Relaxed structures: amorphous Zr55Si38Al7 oxynitride with 34% N

A learned potential made each cell by melting and quenching, and DFT then relaxed it at 0 K.

A cell of the glass, with its volume free (Al3N21O41Si14Zr20), relaxed in r2SCAN+rVV10:
99
Lattice="10.7052 0 0 0 10.7052 0 0 0 10.7052" pbc="T T T"
Si 10.105 3.389 0.04
N 3.691 0.765 0.072
N 0.745 4.437 0.063
Si 7.456 4.767 0.056
O 7.355 8.793 0.44
O 9.037 4.593 0.504
Zr 3.193 7.319 0.639
O 9.888 10.187 0.829
O 6.133 1.285 0.922
Zr 4.777 4.527 0.87
Zr 10.202 6.463 0.946
O 10.007 2.212 1.151
O 2.232 2.422 1.309
Al 1.797 4.109 1.516
Zr 1.014 9.446 1.565
N 6.82 4.866 1.673
N 3.103 5.393 1.766
N 1.106 7.383 1.772
Zr 4.336 1.102 2.025
Si 7.599 8.46 2.041
O 8.873 7.429 2.057
Zr 9.309 0.73 2.339
O 4.693 3.091 2.33
O 2.555 10.525 2.48
O 0.762 4.695 2.816
O 3.488 7.843 2.777
O 7.892 9.919 2.819
N 6.289 7.807 2.885
Si 7.595 4.395 3.141
O 9.096 3.758 3.162
O 5.305 10.52 3.242
N 0.052 10.339 3.297
Zr 2.27 6.29 3.536
Si 10.519 3.958 3.94
O 3.524 1.768 4.041
O 6.745 3.362 4.037
Zr 4.719 8.89 3.994
O 7.838 5.782 4.138
Si 6.47 6.659 4.081
Zr 1.856 0.713 4.254
Zr 4.771 3.453 4.323
O 5.252 5.6 4.422
O 8.666 0.937 4.528
N 0.368 2.436 4.5
N 2.898 4.577 4.687
Al 7.709 10.09 4.726
Si 10.432 9.403 4.759
N 0.793 8.028 4.87
O 10.472 5.129 5.049
N 8.923 8.748 5.134
O 3.023 9.793 5.144
Si 9.984 1.431 5.435
O 3.234 7.327 5.428
O 6.076 7.62 5.389
N 0.246 0.03 5.812
Si 2.148 8.514 5.75
Zr 9.66 6.805 5.857
N 6.282 10.028 6.027
Zr 2.434 3.459 6.238
O 2.393 1.353 6.443
N 4.681 2.624 6.431
Zr 4.63 6.22 6.522
O 9.506 2.169 6.755
Zr 4.825 0.653 6.993
O 7.829 7.16 7.023
Si 6.62 8.515 6.981
O 6.257 5.041 7.348
O 8.892 4.962 7.321
O 1.865 8.92 7.296
O 0.086 6.893 7.439
O 0.9 3.963 7.582
N 3.51 4.849 7.566
Al 9.87 3.556 7.702
Zr 1.363 0.265 7.808
N 5.285 7.728 7.78
Si 7.634 5.766 7.947
Zr 5.098 3.572 8.318
O 7.335 9.123 8.432
O 3.512 10.472 8.361
O 10.428 9.937 8.622
O 5.671 1.464 8.724
Zr 0.746 8.066 8.886
Zr 2.06 4.757 9.096
O 1.582 1.668 9.304
O 9.606 3.001 9.295
N 7.49 6.053 9.603
O 2.014 6.662 9.677
Zr 6.018 7.697 9.762
Zr 8.737 9.805 9.782
O 7.962 0.89 9.886
N 3.563 3.473 9.937
N 6.578 3.48 10.002
Si 3.457 10.042 9.988
Si 6.602 1.741 10.155
O 9.924 7.763 10.174
N 1.997 9.245 10.36
Si 2.695 2.054 10.452
N 4.752 6.267 10.483
O 4.543 8.944 10.556

A cell of the glass, with its volume free (Al2N22O42Si15Zr21), relaxed in r2SCAN+rVV10:
102
Lattice="10.7914 0 0 0 10.7914 0 0 0 10.7914" pbc="T T T"
O 3.541 7.318 0.042
Al 9.667 2.239 0.138
N 6.377 7.192 0.258
O 7.568 9.527 0.483
O 4.857 9.6 0.486
Si 4.867 7.93 0.688
N 2.507 0.089 1.003
O 1.45 4.972 0.983
Zr 6.662 0.459 1.105
O 9.195 3.856 1.081
Si 0.987 0.75 1.317
Si 9.986 7.757 1.255
N 8.276 1.61 1.46
O 8.774 6.601 1.537
Al 4.977 4.437 1.679
O 6.806 4.181 1.813
O 0.693 7.39 1.78
Si 8.122 3.128 2.118
Zr 7.27 8.129 2.084
N 1.005 2.301 2.248
N 5.051 1.041 2.265
N 4.797 8.106 2.397
N 9.304 8.78 2.449
Zr 3.73 10.06 2.516
N 3.751 3.481 2.595
Zr 1.816 4.143 2.692
N 0.342 0.013 2.788
O 5.246 5.66 3.015
O 6.876 9.94 2.97
O 2.735 6.383 3.149
Si 1.531 7.536 3.166
Si 4.12 2.009 3.295
O 2.269 8.918 3.38
Si 9.928 9.915 3.434
Si 4.295 6.937 3.512
Si 1.078 1.289 3.681
O 8.194 3.458 3.75
N 2.78 1.028 3.894
Zr 7.151 5.338 3.95
O 7.158 7.354 3.963
O 0.285 4.519 4.229
O 0.521 7.176 4.408
Si 6.357 10.385 4.437
O 4.736 10.17 4.548
O 7.013 1.031 4.617
O 4.755 2.223 4.886
O 8.984 6.075 4.949
Si 10.594 5.86 5.038
O 4.474 7.284 5.064
N 9.56 9.977 5.054
N 0.319 1.619 5.164
O 2.732 4.397 5.172
N 6.305 4.569 5.591
Zr 8.38 8.088 5.642
Zr 7.339 2.611 5.666
O 6.855 9.48 5.717
Zr 3.453 0.561 5.924
Zr 1.043 3.462 6.032
Si 10.102 0.495 6.096
Zr 4.333 3.839 6.082
O 2.646 9.481 6.34
O 0.226 5.536 6.575
Zr 5.03 8.456 6.693
N 8.727 1.383 6.796
O 6.788 7.203 6.838
O 2.748 2.344 6.882
O 5.006 10.774 7.023
O 8.457 3.93 7.145
O 9.533 7.839 7.177
O 6.051 2.395 7.37
N 0.281 10.752 7.454
Si 1.656 9.69 7.624
N 0.135 2.907 7.71
Zr 6.947 5.269 7.675
Si 9.276 2.657 7.867
O 4.672 4.63 7.964
O 4.133 7.324 8.001
Zr 6.749 0.408 8.122
O 1.037 8.395 8.412
Zr 10.617 6.701 8.49
O 6.097 9.23 8.533
Zr 1.455 1.771 8.84
O 8.458 10.149 8.816
N 2.487 10.633 8.752
O 8.23 6.457 8.947
N 1.63 5.474 9.079
O 8.815 2.301 9.366
Zr 5.272 3.078 9.379
Zr 3.556 5.975 9.365
Zr 10.33 9.921 9.43
N 6.878 4.319 9.499
Zr 7.545 8.356 9.581
O 3.303 2.232 9.671
N 5.909 1.114 9.898
O 10.097 5.307 10.026
Zr 3.794 0.254 10.206
O 0.544 3.054 10.312
Si 0.801 4.665 10.325
N 9.909 8.119 10.36
N 10.789 0.683 10.702
Zr 8.084 5.328 10.732
O 4.504 4.563 10.774

A cell of the glass, with its volume free (Al3N21O41Si14Zr20), relaxed in r2SCAN+rVV10:
99
Lattice="10.5876 0 0 0 10.5876 0 0 0 10.5876" pbc="T T T"
O 5.527 9.028 0.141
Si 9.676 2.996 0.232
O 9.443 7.971 0.154
Si 2.914 1.141 0.263
Zr 7.579 5.093 0.303
Si 5.323 7.495 0.749
N 6.976 7.013 0.791
O 1.98 7.415 0.836
Zr 2.129 3.811 0.947
O 9.412 4.492 1.002
O 6.338 1.636 1.164
N 10.429 2.097 1.452
O 8.055 9.741 1.465
O 3.721 4.628 1.57
N 2.745 1.877 1.761
O 6.637 4.156 1.798
N 0.364 9.376 1.813
O 4.444 7.354 2.104
Zr 9.222 8.168 2.164
O 3.055 9.975 2.211
O 1.037 4.605 2.449
Si 6.572 2.711 2.538
Zr 0.958 0.699 2.618
Zr 2.177 8.201 2.738
Al 7.788 0.248 2.773
Zr 4.138 0.812 3.125
Zr 9.727 3.436 3.114
N 7.986 2.035 3.256
Zr 4.34 5.491 3.298
N 0.171 7.094 3.314
O 6.158 10.378 3.386
N 5.214 2.664 3.596
Si 1.149 5.73 3.691
O 9.104 10.088 3.848
N 2.645 6.482 3.85
O 8.247 7.61 4.04
O 6.098 5.97 4.054
N 0.008 1.972 4.239
O 2.476 1.221 4.299
O 1.327 9.446 4.309
O 8.657 4.683 4.375
N 0.605 4.602 4.888
Si 6.982 6.997 4.902
Si 5.872 9.867 4.941
O 4.263 10.145 4.884
Zr 10.185 8.323 4.96
N 3.648 4.273 5.18
O 6.098 8.332 5.226
Si 4.954 3.097 5.253
Zr 9.048 0.991 5.372
Zr 1.644 2.805 5.374
Si 9.676 5.03 5.585
O 6.735 0.273 5.887
Zr 2.476 10.214 5.996
O 6.293 3.457 6.116
O 9.804 6.629 6.059
O 4.145 1.956 6.163
O 7.347 6.435 6.402
O 9.076 9.606 6.412
N 0.47 0.736 6.578
O 4.743 6.334 6.64
Si 3.577 5.218 6.658
N 0.873 8.643 6.739
O 3.415 8.586 6.936
N 9.371 4.383 7.125
N 2.118 6.008 7.123
O 8.338 1.535 7.23
Si 10.43 9.863 7.27
O 1.599 3.07 7.371
Si 2.103 7.678 7.415
Al 6.884 0.441 7.728
Zr 7.539 3.463 7.702
Al 8.716 6.374 7.675
O 4.044 4.231 7.902
N 2.838 0.439 7.958
O 5.767 9.594 8.048
Zr 5.939 6.695 8.14
Zr 4.102 2.276 8.192
Zr 0.692 4.883 8.287
Zr 1.078 1.391 8.547
O 7.776 7.786 8.484
N 6.06 1.98 8.691
N 7.119 5.205 8.829
O 10.134 6.361 8.762
O 10.345 10.13 8.866
Zr 4.066 9.463 8.986
N 2.171 8.043 9.091
O 7.551 0.223 9.582
O 0.231 3.206 9.634
O 2.701 2.477 9.83
N 4.462 6.905 9.904
O 2.05 5.294 9.953
N 8.165 2.845 10.064
Si 2.762 6.777 10.099
O 4.249 0.519 10.236
Si 6.953 1.673 10.161
Zr 7.556 8.847 10.198
O 1.609 0.246 10.42
Zr 0.638 8.899 10.426

A cell of the glass, with its volume free (Al3N21O41Si13Zr21), relaxed in r2SCAN+rVV10:
99
Lattice="10.9093 0 0 0 10.9093 0 0 0 10.9093" pbc="T T T"
O 9.652 0.619 0.209
N 1.714 2.124 0.202
O 7.482 1.888 0.349
Si 1.019 3.668 0.452
Si 1.526 8.328 0.499
O 10.309 3.604 0.559
Zr 8.27 3.762 0.678
Zr 0.674 0.357 0.761
Zr 4.164 7 0.765
O 7.582 10.054 0.838
Zr 9.202 7.162 1.268
Si 6.403 9.009 1.3
O 4.51 2.257 1.496
N 7.123 7.479 1.543
N 0.153 8.196 1.473
O 2.872 8.607 1.467
N 6.63 4.075 1.955
N 1.451 4.186 1.994
Zr 8.545 0.608 2.067
N 9.008 5.39 2.135
N 1.997 0.457 2.378
O 9.069 2.529 2.492
N 5.354 9.701 2.47
Zr 2.52 2.434 2.555
N 4.591 6.329 2.618
N 10.33 10.676 2.658
Zr 10.503 3.906 2.914
Zr 6.879 5.835 2.908
Si 10.792 9 2.95
Zr 3.252 9.907 3.03
O 6.682 1.179 3.187
Zr 5.618 2.911 3.196
O 7.782 9.964 3.427
Si 6.231 10.549 3.63
O 3.762 3.523 3.747
N 9.576 8.081 3.736
N 1.267 9.289 3.886
N 0.922 2.43 4.139
O 4.103 0.741 4.202
Zr 3.927 5.484 4.326
Zr 0.457 0.411 4.441
O 5.87 4.719 4.496
O 10.535 4.731 4.796
O 7.991 5.985 4.848
O 3.451 8.804 4.816
Zr 9.959 6.67 5.131
Zr 8.209 9.345 5.326
N 6.053 10.345 5.321
O 2.122 5.029 5.429
Si 1.882 8.839 5.464
N 9.456 0.15 5.626
Si 4.773 0.553 5.712
Al 0.666 3.505 5.658
O 0.959 7.44 5.716
O 4.707 6.644 5.888
O 6.8 7.991 6.132
O 1.329 10.285 6.141
O 5.364 1.979 6.201
Zr 6.575 5.861 6.262
O 9.291 8.025 6.498
Zr 4.879 8.71 6.456
O 10.258 2.64 6.556
O 4.224 4.195 6.601
Si 9.443 1.316 6.796
O 3.923 10.697 6.833
Si 2.723 4.707 6.912
O 2.66 8.41 7.081
O 1.761 3.381 7.19
Si 5.188 3.107 7.394
N 6.658 3.965 7.436
Al 1.304 7.108 7.486
O 10.713 5.994 7.767
N 2.614 5.906 8.046
O 8.613 1.143 8.13
O 7.729 6.14 8.187
Zr 1.907 9.964 8.308
O 0.429 8.432 8.375
O 5.419 8.896 8.358
O 1.184 0.899 8.478
Zr 9.369 7.697 8.506
Si 7.526 4.566 8.733
N 4.325 2.655 8.828
Zr 2.236 2.427 9.047
O 8.503 9.254 9.25
O 9.021 4.091 9.259
Al 10.486 5.098 9.296
O 3.469 10.204 9.541
Si 5.041 9.869 9.595
Si 2.557 5.687 9.719
N 5.941 0.374 9.847
Zr 8.027 0.19 9.854
N 1.291 4.463 9.867
O 6.717 4.152 10.123
O 9.744 6.495 10.249
O 3.967 5.327 10.5
O 1.226 9.707 10.522
Zr 5.494 2.305 10.617
N 2.205 7.082 10.568
O 5.332 8.759 10.904

A cell of the glass, with its volume free (Al2N22O42Si15Zr21), relaxed in r2SCAN+rVV10:
102
Lattice="10.7892 0 0 0 10.7892 0 0 0 10.7892" pbc="T T T"
O 7.547 6.651 0.104
Zr 2.182 0.257 0.329
O 0.597 4.199 0.434
O 6.07 8.868 0.386
O 4.862 6.749 0.662
O 9.204 8.942 0.921
N 6.36 1.647 1.1
Si 5.165 2.934 1.201
O 8.823 4.079 1.226
N 5.992 4.471 1.242
Zr 5.426 10.533 1.324
O 1.446 1.727 1.486
Zr 7.515 8.068 1.598
O 9.709 0.793 1.672
Zr 0.298 8.689 1.656
Zr 1.985 3.66 1.765
Si 7.489 4.471 2.099
O 3.006 5.512 2.172
O 7.297 10.172 2.242
N 1.887 9.984 2.32
N 3.99 2.553 2.366
Zr 7.984 1.349 2.476
Zr 5.102 6.162 2.553
N 0.626 6.885 2.606
N 7.37 6.023 2.8
O 3.375 7.925 2.87
Si 2.257 6.722 2.988
O 5.892 8.059 3.051
Zr 0.64 0.984 3.215
O 7.48 3.314 3.327
N 0.775 3.585 3.331
N 4.524 10.589 3.287
Si 3.114 9.534 3.465
O 10.46 9.744 3.516
Si 3.949 1.489 3.714
N 8.4 8.194 4.043
Zr 0.258 5.284 4.087
O 2.379 1.243 4.156
O 4.68 5.098 4.26
Si 7.782 6.642 4.341
Zr 6.54 9.586 4.279
N 7.384 0.772 4.385
O 9.902 1.466 4.542
N 2.158 6.225 4.662
O 9.075 5.673 4.8
Si 9.783 8.923 4.752
N 4.778 1.92 5.165
N 2.986 9.341 5.174
Si 3.517 5.371 5.333
Si 8.766 0.725 5.442
Zr 6.846 2.69 5.418
O 6.769 6.538 5.584
O 0.214 8.249 5.653
N 9.158 9.955 6.01
N 2.947 4.073 6.249
O 0.078 4.896 6.238
N 6.004 9.383 6.222
O 3.979 6.6 6.342
Zr 2.281 7.848 6.273
Si 9.273 5.321 6.445
Si 4.138 2.879 6.46
Zr 4.216 10.382 6.735
N 8.028 1.465 6.768
N 8.236 4.051 6.754
N 5.619 3.488 7.013
O 1.497 0.051 7.26
Al 1.438 4.378 7.296
O 9.222 6.681 7.276
Zr 5.777 7.213 7.293
O 3.35 1.717 7.394
Zr 10.656 9.614 7.543
O 0.79 2.752 7.636
O 3.797 8.801 7.849
Zr 7.43 10.143 7.795
Si 6.904 4.161 7.921
Si 1.787 1.487 7.97
O 5.615 0.388 8.062
O 1.171 8.101 8.089
Zr 9.2 2.562 8.243
O 9.978 0.588 8.443
O 1.639 5.64 8.485
O 6.972 8.309 8.508
N 6.873 5.686 8.575
O 9.255 9.08 8.882
O 4.755 6.687 9.039
N 7.332 2.98 9.08
Zr 8.688 6.942 9.206
O 9.53 4.577 9.336
Si 1.221 6.967 9.333
O 1.894 1.42 9.546
Zr 5.975 1.671 9.61
O 7.554 0.203 9.764
O 10.578 6.988 10.076
Zr 4.185 8.258 10.129
O 9.739 2.245 10.3
Al 5.969 5.873 10.273
Zr 9.496 0.054 10.441
O 2.293 7.584 10.419
O 4.523 2.864 10.47
N 4.028 10.368 10.64
O 0.573 9.915 10.659
Si 9.89 3.841 10.751

A cell of the glass, with its volume free (Al3N21O41Si14Zr20), relaxed in r2SCAN+rVV10:
99
Lattice="10.4409 0 0 0 10.4409 0 0 0 10.4409" pbc="T T T"
Zr 8.644 3.377 0.018
Al 4.136 9.213 0.163
Al 3.927 1.629 0.413
O 0.523 9.576 0.495
N 8.281 1.239 0.653
O 0.029 3.333 0.713
N 6.223 9.635 0.728
O 2.177 1.679 0.79
O 10.365 6.329 0.806
O 2.443 4.95 0.972
O 7.276 4.447 1.111
O 4.65 7.848 1.243
Si 6.362 7.81 1.216
O 8.157 7.949 1.248
O 3.04 9.783 1.48
N 5.057 1.539 1.868
O 4.976 4.982 1.893
Zr 1.306 0.273 2.016
O 2.319 7.182 1.957
Si 5.863 0.071 2.235
Si 8.536 0.957 2.29
Si 10.297 5.998 2.424
Al 3.377 8.488 2.652
O 9.755 10.332 2.678
O 9.057 5.003 2.915
Zr 3.126 5.415 2.882
N 6.601 7.223 2.937
O 1.005 4.972 3.031
N 7.299 0.169 3.139
Zr 6.897 4.852 3.079
O 8.798 2.303 3.166
O 10.14 7.393 3.209
Zr 8.571 8.578 3.173
O 4.917 9.555 3.207
Si 4.816 2.392 3.329
O 3.451 3.321 3.423
O 1.137 1.896 3.484
O 1.851 9.472 3.814
Zr 10.306 3.449 3.91
N 6.204 3.078 4.023
N 3.849 7.48 4.113
Si 5.479 7.038 4.239
O 5.101 5.417 4.323
O 4.311 1.215 4.454
Zr 7.489 1.702 5.088
Zr 2.588 2.093 5.118
O 2.131 5.867 5.107
O 8.254 8.317 5.113
N 7.54 5.426 5.349
Zr 4.814 9.707 5.313
Si 1.492 9.393 5.442
Si 3.107 7.053 5.617
O 9.129 3.03 5.655
O 1.039 3.319 5.672
N 5.892 7.651 5.8
N 6.504 0.037 5.899
Si 7.53 7.032 5.878
N 1.578 0.517 6.139
Zr 5.505 4.334 6.138
O 0.279 8.45 6.104
O 3.578 3.486 6.285
N 2.851 8.633 6.272
O 9.022 0.492 6.402
N 6.673 2.754 6.74
N 10.413 5.654 6.867
O 3.714 6.166 6.9
Zr 1.881 4.736 7.016
O 4.207 0.424 7.092
Zr 10.391 1.888 7.089
Zr 7.81 9.543 7.133
Zr 8.517 4.715 7.187
Si 10.18 7.302 7.225
N 8.391 7.33 7.396
N 6.258 5.292 7.853
Zr 2.511 9.992 8.048
O 1.421 2.886 8.179
Zr 5.193 6.904 8.228
O 5.684 8.961 8.216
Si 5.246 0.111 8.348
Si 7.197 2.321 8.261
N 8.877 2.693 8.379
O 0.595 0.171 8.568
N 6.817 0.69 8.678
N 0.25 7.823 8.847
O 1.7 5.265 8.992
O 8.732 5.165 9.296
O 3.02 8.406 9.389
N 8.6 9.38 9.376
Si 10.31 9.425 9.472
N 4.069 0.315 9.552
O 6.591 3.109 9.55
O 4.098 6.052 9.666
Zr 8.775 7.038 9.915
O 3.943 3.215 10.092
Si 7.525 0.012 10.188
Zr 1.773 3.491 10.188
O 6.554 6.913 10.217
Zr 2.03 6.735 10.337
Zr 5.423 4.629 10.366
